Relaxed structures: Cmc21 SrBi2Ta2O9(100) on Pm-3m KTaO3(100)

1 cell of SrBi2Ta2O9(100) on 2 of KTaO3(100), with [001] along [011]; the film is strained by +2.1% and +1.8% in the plane and −1.2% along its normal. The learned potential PET-MAD placed the film on the substrate, for up to three pairs of terminations. DFT then relaxed up to 6 Å on each side of the interface, with the rest of the substrate held and the rest of the film rigid, and the same atoms of each slab alone.

The interface (8 Bi, 10 K, 66 O, 4 Sr and 18 Ta atoms), relaxed in r2SCAN+rVV10:
106
Lattice="3.982 3.982 0 -3.982 3.982 0 0 0 60.48" pbc="T T F"
K 3.977 3.984 7.644
O -1.988 5.972 7.788
Ta -1.99 5.973 9.568
O -0.054 1.966 9.706
O -2.013 3.926 9.709
O 2.012 4.031 9.712
O 0.053 5.991 9.711
Ta -1.99 1.99 9.983
K -3.981 3.98 11.805
K 0 3.981 11.781
O 1.992 5.971 11.828
O -1.991 5.971 11.876
Ta -1.991 1.991 13.837
O 0 1.991 13.837
Ta 1.991 1.991 13.837
O -1.991 3.982 13.837
O 1.991 3.982 13.837
O 0 5.973 13.837
K 0 0 15.828
O -1.991 1.991 15.828
O 1.991 1.991 15.828
K 0 3.982 15.828
Ta -1.991 1.991 17.819
O 0 1.991 17.819
Ta 1.991 1.991 17.819
O -1.991 3.982 17.819
O 1.991 3.982 17.819
O 0 5.973 17.819
K 0 0 19.81
O -1.991 1.991 19.81
O 1.991 1.991 19.81
K 0 3.982 19.81
Ta -1.991 1.991 21.801
O 0 1.991 21.801
Ta 1.991 1.991 21.801
O -1.991 3.982 21.801
O 1.991 3.982 21.801
O 0 5.973 21.801
K -0.014 0.02 23.818
O -1.983 1.997 23.779
K -0.019 3.989 23.778
O -1.984 5.954 23.805
Ta 1.938 2.048 25.736
O 1.979 3.965 25.715
O 0.031 2.016 25.759
O -1.963 3.991 25.836
O -0.009 5.932 25.761
Ta 1.909 6.018 25.802
K -0.086 3.871 27.581
O 2.037 5.794 27.707
O 2.148 2.385 27.986
O -3.525 4.278 28.283
Bi 2.614 4.294 29.106
Bi -2.136 4.981 29.608
O 0.341 2.231 30.456
O -0.233 6.543 30.511
O -1.903 2.407 32.334
Ta 0.107 6.475 32.316
Ta 0.103 2.501 32.364
O 0.033 4.423 32.39
O 0.12 0.45 32.667
O 2.049 2.47 32.714
O -0.128 2.554 34.396
Sr -1.85 4.482 34.397
Sr 2.117 4.501 34.397
O 0.208 6.229 34.395
O 0.157 0.433 36.099
O 2.054 2.509 36.087
O -0.02 4.426 36.45
O -1.918 2.329 36.466
Ta 0.125 2.489 36.458
Ta 0.116 6.477 36.46
O 0.263 2.137 38.3
O -0.244 6.596 38.296
Bi 2.482 4.635 39.294
Bi -1.765 4.904 39.279
O 0.278 0.556 40.544
O -1.711 2.548 40.472
O 2.152 2.678 40.549
O 0.161 4.668 40.471
Bi 0.231 2.914 41.744
Bi 0.493 6.622 41.724
O -1.726 4.131 42.717
O 1.743 4.602 42.719
O 0.073 0.338 44.548
O 1.97 2.435 44.567
Ta -1.865 4.48 44.559
Ta 2.11 4.486 44.557
O -1.835 2.424 44.916
O 0.062 4.5 44.928
Sr 0.141 2.491 46.621
O 2.199 4.238 46.619
O -2.119 4.545 46.62
Sr 0.126 6.492 46.621
O -1.873 2.426 48.238
O 0.064 4.47 48.232
O 0.072 0.402 48.711
O 2.027 2.434 48.699
Ta -1.859 4.462 48.66
Ta 2.095 4.492 48.659
O -1.528 4.009 50.464
O 1.64 4.816 50.465
Bi -0.08 2.989 51.735
Bi 0.624 6.266 51.736
O -1.654 2.299 52.853
O -0.06 4.689 52.855

The strained slab of Cmc21 SrBi2Ta2O9(100) alone (8 Bi, 36 O, 4 Sr and 8 Ta atoms), relaxed in r2SCAN+rVV10:
56
Lattice="3.982 3.982 0 -3.982 3.982 0 0 0 38.4" pbc="T T F"
O 0.314 0.338 6.857
O 1.942 2.689 6.855
Bi 2.595 4.282 7.963
Bi -2.076 4.973 7.966
O 0.46 2.018 9.245
O -0.366 6.817 9.246
O -1.923 2.399 10.991
Ta 0.125 2.477 11.045
O 0.02 4.438 11.001
Ta 0.098 6.488 11.046
O 0.116 0.445 11.47
O 2.047 2.495 11.476
O -0.134 2.564 13.087
Sr -1.856 4.492 13.089
Sr 2.11 4.51 13.089
O 0.201 6.239 13.087
O 0.15 0.443 14.79
O 2.047 2.519 14.779
Ta 0.118 2.499 15.15
O -0.027 4.435 15.141
O -1.924 2.339 15.158
Ta 0.11 6.487 15.151
O 0.256 2.147 16.991
O -0.251 6.605 16.988
Bi 2.476 4.645 17.986
Bi -1.771 4.914 17.971
O 0.271 0.566 19.236
O -1.718 2.558 19.163
O 2.146 2.688 19.241
O 0.154 4.678 19.163
Bi 0.224 2.923 20.435
Bi 0.487 6.632 20.416
O -1.733 4.141 21.409
O 1.736 4.612 21.411
O 0.066 0.348 23.24
Ta 2.103 4.496 23.249
O 1.963 2.445 23.259
Ta -1.871 4.49 23.25
O -1.841 2.434 23.608
O 0.056 4.51 23.62
Sr 0.135 2.501 25.312
O 2.192 4.248 25.311
O -2.125 4.555 25.311
Sr 0.119 6.501 25.313
O -1.879 2.436 26.93
O 0.057 4.48 26.923
O 0.066 0.412 27.402
O 2.02 2.444 27.391
Ta -1.866 4.471 27.352
Ta 2.088 4.502 27.351
O -1.534 4.019 29.156
O 1.634 4.826 29.156
Bi -0.086 2.998 30.427
Bi 0.617 6.276 30.428
O -1.66 2.308 31.544
O -0.067 4.699 31.546
